Relaxed structures from a DFT study of interstitial Cu at the 90° Shockley partial in Si (Fd-3m)

They can include metastable forms and reference structures, such as a clean host or a free molecule. Learned potentials proposed many of the starting structures, and made any amorphous part.

The defect in the dipole's cell (CuSi576, net moment 1 μB), relaxed in r2SCAN:
577
Lattice="18.8433 -18.9121 -0.0004 21.0148 18.9121 -0.0003 0 0 15.3992" pbc="T T T"
Si 16.512 -15.394 0.048
Si 16.425 -13.026 0.028
Si 23.079 -12.994 0.042
Si 18.646 -12.227 0.027
Si 25.251 -12.158 0.039
Si 11.922 -9.861 0.022
Si 7.476 -6.654 0.046
Si 9.707 -5.79 0.042
Si 32.925 6.648 0.041
Si 26.25 9.061 0.004
Si 15.201 9.818 0
Si 21.786 9.844 -0.001
Si 28.49 9.86 0.032
Si 21.759 12.203 0.032
Si 17.351 12.974 0.039
Si 23.973 12.995 0.041
Si 21.004 -16.157 0.085
Si 9.699 -3.373 0.062
Si 31.773 -2.861 0.133
Si 5.072 -2.749 0.098
Si 37.871 -0.43 0.072
Si 35.501 0.323 0.065
Si 35.276 2.714 0.066
Si 8.645 2.898 0.126
Si 30.622 3.433 0.124
Si 4.337 3.566 0.093
Si 30.677 5.827 0.068
Si 15.177 12.147 0.056
Si 17.273 15.323 0.096
Si 23.878 15.354 0.076
Si 19.44 16.142 0.068
Si 4.743 -0.394 0.248
Si 2.485 0.399 0.168
Si 9.094 0.62 0.525
Si 31.174 -0.608 0.566
Si 11.361 0.628 1.423
Si 28.954 -0.644 1.545
Si 15.742 -0.4 1.698
Si 19.891 -3.552 1.843
Si 26.398 -3.614 1.845
Si 13.15 -3.478 1.823
Si 28.603 -2.93 1.839
Si 15.45 -2.747 1.824
Si 22.123 -2.745 1.845
Si 22.351 -0.392 1.81
Si 18.003 0.387 1.768
Si 24.58 0.417 1.798
Si 18.279 2.736 1.826
Si 11.772 2.911 1.786
Si 20.514 3.542 1.844
Si 13.986 3.595 1.808
Si 14.048 5.935 1.85
Si 15.288 -9.85 1.92
Si 21.934 -9.857 1.92
Si 28.517 -9.795 1.876
Si 17.519 -9.065 1.914
Si 24.13 -9.05 1.915
Si 30.733 -6.787 1.881
Si 17.554 -6.702 1.878
Si 24.148 -6.71 1.882
Si 13.085 -5.86 1.876
Si 19.786 -5.91 1.876
Si 26.351 -5.945 1.868
Si 24.928 2.759 1.865
Si 27.215 3.518 1.892
Si 20.626 5.9 1.876
Si 27.312 5.888 1.912
Si 16.256 6.693 1.875
Si 22.858 6.696 1.889
Si 9.683 6.801 1.866
Si 16.282 9.035 1.918
Si 22.898 9.058 1.92
Si 11.901 9.81 1.878
Si 18.479 9.838 1.919
Si 25.128 9.848 1.933
Si 17.667 -16.163 1.982
Si 19.869 -15.364 1.994
Si 13.079 -13.022 1.967
Si 19.769 -13.009 1.958
Si 15.306 -12.222 1.951
Si 21.969 -12.211 1.958
Si 10.81 -9.031 1.952
Si 10.828 -6.625 1.954
Si 32.91 -5.979 1.97
Si 6.322 -5.887 1.976
Si 32.846 -3.644 2.042
Si 6.252 -3.515 2.009
Si 34.981 -2.777 2.009
Si 8.472 -2.65 2.022
Si 38.95 0.386 2.013
Si 31.928 2.67 2.02
Si 5.438 2.768 2.027
Si 34.15 3.52 1.995
Si 7.565 3.662 2.038
Si 7.505 5.994 1.97
Si 29.57 6.651 1.982
Si 29.599 9.047 1.966
Si 18.448 12.19 1.957
Si 25.11 12.217 1.961
Si 20.642 12.995 1.959
Si 20.544 15.351 1.995
Si 22.736 16.149 2.003
Si 1.372 -0.408 2.056
Si 34.556 -0.437 2.101
Si 5.817 0.422 2.19
Si 8.093 -0.312 2.382
Si 32.288 0.337 2.359
Si 12.375 -0.306 3.42
Si 28.003 0.312 3.521
Si 14.668 0.403 3.599
Si 12.028 -2.649 3.74
Si 19.059 -0.406 3.714
Si 25.717 -0.4 3.657
Si 21.303 0.405 3.738
Si 14.99 2.748 3.727
Si 10.77 3.761 3.737
Si 18.632 -9.85 3.844
Si 25.221 -9.827 3.845
Si 14.165 -9.057 3.843
Si 20.847 -9.056 3.841
Si 27.419 -9.05 3.805
Si 14.196 -6.675 3.806
Si 20.879 -6.698 3.807
Si 27.421 -6.731 3.795
Si 29.641 -6.052 3.798
Si 16.45 -5.91 3.799
Si 23.093 -5.894 3.804
Si 29.643 -3.747 3.778
Si 16.548 -3.546 3.758
Si 23.191 -3.538 3.774
Si 18.808 -2.759 3.766
Si 25.41 -2.747 3.762
Si 28.372 2.659 3.776
Si 21.588 2.755 3.775
Si 17.214 3.53 3.755
Si 23.843 3.554 3.792
Si 17.32 5.885 3.794
Si 23.957 5.915 3.817
Si 10.776 6.066 3.779
Si 12.995 6.742 3.781
Si 19.535 6.688 3.804
Si 26.208 6.692 3.836
Si 19.574 9.044 3.837
Si 12.999 9.062 3.805
Si 15.196 9.835 3.841
Si 21.786 9.844 3.847
Si 20.999 -16.156 3.925
Si 16.544 -15.36 3.908
Si 16.448 -12.999 3.881
Si 23.077 -12.995 3.889
Si 18.663 -12.21 3.879
Si 25.25 -12.16 3.888
Si 11.925 -9.854 3.876
Si 7.476 -6.65 3.899
Si 9.708 -5.79 3.892
Si 9.7 -3.373 3.911
Si 5.075 -2.747 3.941
Si 35.343 2.753 3.919
Si 30.709 3.377 3.927
Si 4.333 3.564 3.938
Si 30.706 5.796 3.902
Si 32.938 6.66 3.89
Si 26.249 9.068 3.86
Si 28.489 9.866 3.889
Si 15.167 12.17 3.887
Si 21.761 12.204 3.876
Si 17.344 12.992 3.879
Si 23.973 12.998 3.887
Si 17.248 15.345 3.922
Si 23.881 15.358 3.919
Si 19.423 16.154 3.921
Si 31.771 -2.876 3.987
Si 37.931 -0.402 3.973
Si 2.476 0.399 3.981
Si 35.664 0.393 3.988
Si 8.645 2.899 3.976
Si 4.737 -0.392 4.076
Si 31.313 -0.598 4.395
Si 9.096 0.622 4.373
Si 11.361 0.629 5.273
Si 29.062 -0.61 5.355
Si 15.735 -0.4 5.554
Si 22.409 -0.391 5.644
Si 17.994 0.389 5.631
Si 24.672 0.402 5.61
Si 11.771 2.912 5.637
Si 28.519 -9.794 5.728
Si 30.739 -6.782 5.733
Si 17.559 -6.696 5.73
Si 24.165 -6.694 5.733
Si 13.085 -5.859 5.727
Si 19.792 -5.905 5.729
Si 26.371 -5.923 5.718
Si 26.434 -3.585 5.691
Si 13.148 -3.478 5.675
Si 19.899 -3.547 5.696
Si 28.649 -2.894 5.682
Si 15.448 -2.747 5.677
Si 22.135 -2.74 5.697
Si 18.272 2.737 5.681
Si 24.963 2.75 5.7
Si 20.506 3.543 5.699
Si 27.264 3.487 5.709
Si 13.985 3.598 5.661
Si 14.046 5.939 5.704
Si 20.623 5.901 5.727
Si 27.33 5.867 5.747
Si 16.255 6.697 5.72
Si 22.852 6.7 5.742
Si 9.682 6.801 5.717
Si 11.902 9.814 5.73
Si 17.699 -16.144 5.837
Si 19.894 -15.349 5.846
Si 13.087 -13.019 5.816
Si 19.786 -12.994 5.809
Si 15.316 -12.214 5.803
Si 21.983 -12.199 5.809
Si 15.293 -9.843 5.772
Si 21.946 -9.845 5.771
Si 17.524 -9.059 5.766
Si 10.812 -9.027 5.804
Si 24.142 -9.037 5.766
Si 10.827 -6.623 5.806
Si 32.92 -5.98 5.822
Si 6.319 -5.879 5.824
Si 34.176 3.522 5.84
Si 7.504 5.994 5.82
Si 29.591 6.628 5.817
Si 16.282 9.04 5.756
Si 29.607 9.035 5.81
Si 22.896 9.062 5.77
Si 18.479 9.842 5.762
Si 25.124 9.855 5.784
Si 18.452 12.195 5.792
Si 25.109 12.223 5.809
Si 20.648 12.994 5.802
Si 20.553 15.349 5.831
Si 22.746 16.149 5.847
Si 32.864 -3.647 5.892
Si 6.251 -3.509 5.856
Si 34.999 -2.768 5.856
Si 8.472 -2.648 5.87
Si 1.438 -0.401 5.905
Si 39.056 0.411 5.864
Si 31.958 2.649 5.881
Si 5.435 2.769 5.874
Si 7.563 3.663 5.887
Si 34.63 -0.419 5.956
Si 5.81 0.422 6.028
Si 8.088 -0.31 6.226
Si 32.353 0.313 6.258
Si 12.368 -0.306 7.271
Si 28.078 0.321 7.364
Si 25.776 -0.394 7.504
Si 14.659 0.403 7.451
Si 27.433 -6.719 7.647
Si 16.453 -5.906 7.65
Si 29.666 -3.728 7.631
Si 16.552 -3.543 7.609
Si 23.213 -3.528 7.624
Si 18.814 -2.756 7.616
Si 25.438 -2.736 7.612
Si 12.025 -2.649 7.59
Si 19.084 -0.405 7.558
Si 21.343 0.402 7.575
Si 14.988 2.747 7.577
Si 28.399 2.667 7.624
Si 21.599 2.754 7.617
Si 17.209 3.535 7.606
Si 23.857 3.545 7.624
Si 10.768 3.762 7.587
Si 17.317 5.891 7.643
Si 10.775 6.068 7.631
Si 12.992 6.751 7.635
Si 16.462 -12.986 7.731
Si 23.083 -12.989 7.741
Si 18.676 -12.199 7.73
Si 25.255 -12.153 7.74
Si 11.929 -9.85 7.726
Si 18.642 -9.841 7.696
Si 25.228 -9.818 7.696
Si 14.169 -9.052 7.694
Si 20.857 -9.047 7.692
Si 27.425 -9.04 7.656
Si 14.198 -6.671 7.657
Si 20.89 -6.689 7.658
Si 7.474 -6.648 7.743
Si 29.653 -6.035 7.65
Si 23.106 -5.884 7.656
Si 9.706 -5.787 7.741
Si 23.963 5.908 7.658
Si 19.533 6.69 7.653
Si 26.214 6.683 7.669
Si 32.95 6.663 7.74
Si 19.573 9.045 7.682
Si 12.997 9.075 7.662
Si 26.25 9.063 7.701
Si 15.203 9.825 7.687
Si 21.785 9.846 7.696
Si 28.488 9.868 7.726
Si 15.185 12.155 7.728
Si 21.762 12.204 7.724
Si 17.36 12.983 7.722
Si 23.974 12.999 7.737
Si 21.01 -16.15 7.78
Si 16.569 -15.344 7.761
Si 9.697 -3.371 7.762
Si 31.805 -2.888 7.848
Si 5.077 -2.746 7.792
Si 38.029 -0.398 7.793
Si 2.51 0.407 7.84
Si 35.805 0.419 7.771
Si 35.376 2.763 7.761
Si 8.642 2.901 7.826
Si 30.739 3.376 7.778
Si 4.341 3.571 7.79
Si 30.719 5.796 7.752
Si 17.28 15.333 7.753
Si 23.884 15.357 7.769
Si 19.451 16.151 7.759
Si 4.758 -0.389 7.932
Si 9.086 0.622 8.223
Si 31.405 -0.613 8.315
Si 11.353 0.628 9.124
Si 29.134 -0.586 9.223
Si 15.739 -0.4 9.398
Si 26.459 -3.569 9.546
Si 13.148 -3.477 9.524
Si 19.907 -3.543 9.544
Si 28.676 -2.861 9.535
Si 15.447 -2.746 9.525
Si 22.146 -2.736 9.545
Si 22.437 -0.389 9.494
Si 18 0.39 9.468
Si 24.712 0.4 9.46
Si 18.278 2.739 9.526
Si 24.963 2.752 9.542
Si 11.768 2.91 9.486
Si 20.513 3.544 9.542
Si 27.252 3.496 9.54
Si 13.983 3.596 9.509
Si 15.298 -9.837 9.624
Si 21.952 -9.84 9.623
Si 28.523 -9.783 9.58
Si 17.529 -9.055 9.616
Si 24.148 -9.028 9.618
Si 17.563 -6.693 9.58
Si 24.177 -6.684 9.585
Si 30.743 -6.748 9.597
Si 13.085 -5.858 9.578
Si 19.796 -5.901 9.578
Si 26.385 -5.907 9.57
Si 14.047 5.935 9.551
Si 20.625 5.903 9.575
Si 27.326 5.874 9.588
Si 16.254 6.698 9.573
Si 22.857 6.697 9.586
Si 29.579 6.653 9.645
Si 9.685 6.81 9.569
Si 16.282 9.041 9.611
Si 29.601 9.049 9.649
Si 22.897 9.059 9.617
Si 11.901 9.839 9.588
Si 18.484 9.832 9.61
Si 25.127 9.849 9.63
Si 18.46 12.18 9.636
Si 17.703 -16.145 9.693
Si 19.897 -15.347 9.701
Si 13.103 -13.011 9.665
Si 19.788 -12.992 9.663
Si 15.326 -12.206 9.654
Si 21.985 -12.194 9.661
Si 10.811 -9.025 9.651
Si 10.827 -6.621 9.655
Si 32.946 -6.004 9.663
Si 6.319 -5.884 9.675
Si 32.922 -3.682 9.727
Si 6.249 -3.512 9.709
Si 35.046 -2.777 9.68
Si 8.469 -2.648 9.722
Si 34.824 -0.406 9.698
Si 39.091 0.414 9.714
Si 31.998 2.666 9.734
Si 5.438 2.772 9.728
Si 34.206 3.532 9.688
Si 7.566 3.667 9.739
Si 7.507 6 9.671
Si 25.109 12.219 9.659
Si 20.652 12.99 9.653
Si 20.56 15.345 9.681
Si 22.752 16.149 9.699
Si 1.462 -0.399 9.757
Si 5.809 0.424 9.892
Si 32.619 0.362 10.037
Si 8.087 -0.31 10.083
Si 12.37 -0.306 11.119
Si 28.14 0.338 11.245
Si 14.663 0.403 11.297
Si 12.025 -2.648 11.44
Si 19.077 -0.405 11.398
Si 25.816 -0.394 11.365
Si 21.332 0.403 11.407
Si 14.99 2.747 11.425
Si 10.769 3.76 11.437
Si 18.637 -9.846 11.547
Si 25.241 -9.801 11.547
Si 14.165 -9.055 11.544
Si 20.853 -9.05 11.542
Si 27.441 -9.009 11.507
Si 14.197 -6.674 11.507
Si 20.889 -6.691 11.507
Si 27.464 -6.676 11.501
Si 16.451 -5.908 11.499
Si 23.105 -5.883 11.504
Si 29.68 -5.936 11.513
Si 29.716 -3.592 11.51
Si 16.551 -3.545 11.456
Si 23.218 -3.526 11.473
Si 18.811 -2.757 11.46
Si 25.447 -2.733 11.465
Si 28.371 2.691 11.457
Si 21.6 2.755 11.463
Si 17.213 3.534 11.453
Si 23.859 3.546 11.471
Si 17.32 5.89 11.492
Si 23.963 5.909 11.507
Si 10.776 6.065 11.479
Si 12.994 6.743 11.48
Si 19.535 6.691 11.503
Si 26.215 6.681 11.52
Si 19.573 9.048 11.537
Si 13 9.064 11.503
Si 15.202 9.827 11.544
Si 21.787 9.843 11.546
Si 21.01 -16.151 11.635
Si 16.559 -15.357 11.618
Si 16.451 -12.998 11.586
Si 23.088 -12.983 11.592
Si 18.667 -12.206 11.584
Si 25.261 -12.141 11.59
Si 11.926 -9.85 11.574
Si 7.474 -6.652 11.596
Si 9.706 -5.788 11.592
Si 9.697 -3.372 11.612
Si 5.074 -2.747 11.646
Si 38.074 -0.407 11.643
Si 35.871 0.392 11.606
Si 35.369 2.726 11.614
Si 30.675 3.439 11.561
Si 4.343 3.574 11.643
Si 30.7 5.836 11.571
Si 32.936 6.665 11.576
Si 26.25 9.06 11.552
Si 28.489 9.863 11.579
Si 15.181 12.158 11.595
Si 21.762 12.201 11.576
Si 17.368 12.96 11.565
Si 23.974 12.996 11.589
Si 17.292 15.3 11.588
Si 23.88 15.356 11.624
Si 19.456 16.14 11.612
Si 31.923 -2.872 11.678
Si 2.491 0.403 11.714
Si 8.643 2.899 11.676
Si 4.745 -0.392 11.794
Si 9.089 0.62 12.076
Si 32.442 -0.629 12.182
Si 11.357 0.628 12.974
Si 15.74 -0.4 13.246
Si 34.625 -0.593 13.307
Si 22.406 -0.392 13.324
Si 28.898 -0.449 13.309
Si 18.001 0.389 13.315
Si 24.667 0.401 13.286
Si 11.771 2.91 13.335
Si 28.518 -9.794 13.426
Si 30.735 -6.779 13.428
Si 17.55 -6.709 13.428
Si 24.175 -6.681 13.433
Si 13.084 -5.858 13.426
Si 19.784 -5.913 13.425
Si 26.382 -5.895 13.421
Si 19.896 -3.552 13.389
Si 26.466 -3.551 13.402
Si 13.149 -3.477 13.373
Si 28.679 -2.8 13.431
Si 15.448 -2.746 13.373
Si 22.132 -2.742 13.387
Si 18.279 2.738 13.375
Si 24.957 2.748 13.393
Si 20.514 3.544 13.391
Si 27.251 3.494 13.405
Si 13.986 3.595 13.358
Si 14.048 5.934 13.4
Si 20.626 5.902 13.425
Si 27.324 5.871 13.444
Si 16.256 6.696 13.423
Si 22.858 6.697 13.436
Si 9.682 6.802 13.415
Si 11.899 9.816 13.423
Si 17.695 -16.158 13.545
Si 13.03 -13.072 13.507
Si 19.783 -12.999 13.512
Si 15.276 -12.258 13.502
Si 21.981 -12.198 13.511
Si 15.273 -9.873 13.473
Si 21.949 -9.843 13.471
Si 17.508 -9.078 13.465
Si 10.809 -9.028 13.501
Si 24.146 -9.027 13.466
Si 10.827 -6.623 13.504
Si 32.924 -6.019 13.541
Si 6.319 -5.885 13.526
Si 35.054 -2.888 13.538
Si 34.082 3.422 13.508
Si 7.505 5.995 13.519
Si 29.581 6.637 13.507
Si 16.283 9.038 13.464
Si 29.602 9.039 13.504
Si 22.897 9.059 13.469
Si 18.481 9.84 13.467
Si 25.127 9.848 13.481
Si 18.452 12.192 13.502
Si 25.108 12.218 13.51
Si 20.649 12.987 13.507
Si 20.552 15.339 13.539
Si 19.89 -15.354 13.553
Si 32.889 -3.698 13.62
Si 6.249 -3.513 13.56
Si 8.469 -2.649 13.573
Si 1.426 -0.406 13.636
Si 39.036 0.398 13.608
Si 31.683 2.669 13.579
Si 5.436 2.768 13.579
Si 7.564 3.663 13.588
Si 22.743 16.146 13.556
Si 5.807 0.421 13.746
Si 31.079 0.351 13.792
Si 8.087 -0.311 13.934
Cu 33.428 1.173 14.432
Si 12.374 -0.306 14.969
Si 14.667 0.402 15.146
Si 19.076 -0.407 15.247
Si 27.808 0.366 15.199
Si 27.422 -6.726 15.344
Si 29.641 -6.049 15.346
Si 16.449 -5.911 15.347
Si 29.652 -3.743 15.342
Si 16.55 -3.546 15.304
Si 23.184 -3.544 15.32
Si 18.811 -2.758 15.309
Si 25.399 -2.751 15.315
Si 12.027 -2.649 15.289
Si 25.596 -0.397 15.265
Si 21.329 0.402 15.259
Si 14.992 2.746 15.275
Si 21.598 2.753 15.314
Si 17.215 3.532 15.303
Si 23.855 3.547 15.324
Si 10.77 3.76 15.286
Si 17.321 5.888 15.344
Si 10.775 6.065 15.328
Si 12.994 6.743 15.328
Si 18.623 -9.864 15.393
Si 25.223 -9.824 15.394
Si 14.16 -9.061 15.392
Si 20.84 -9.064 15.389
Si 27.419 -9.046 15.353
Si 14.195 -6.677 15.354
Si 20.874 -6.705 15.354
Si 23.087 -5.898 15.352
Si 28.303 2.692 15.371
Si 23.963 5.909 15.358
Si 19.536 6.69 15.354
Si 26.214 6.682 15.374
Si 19.573 9.047 15.389
Si 12.998 9.064 15.351
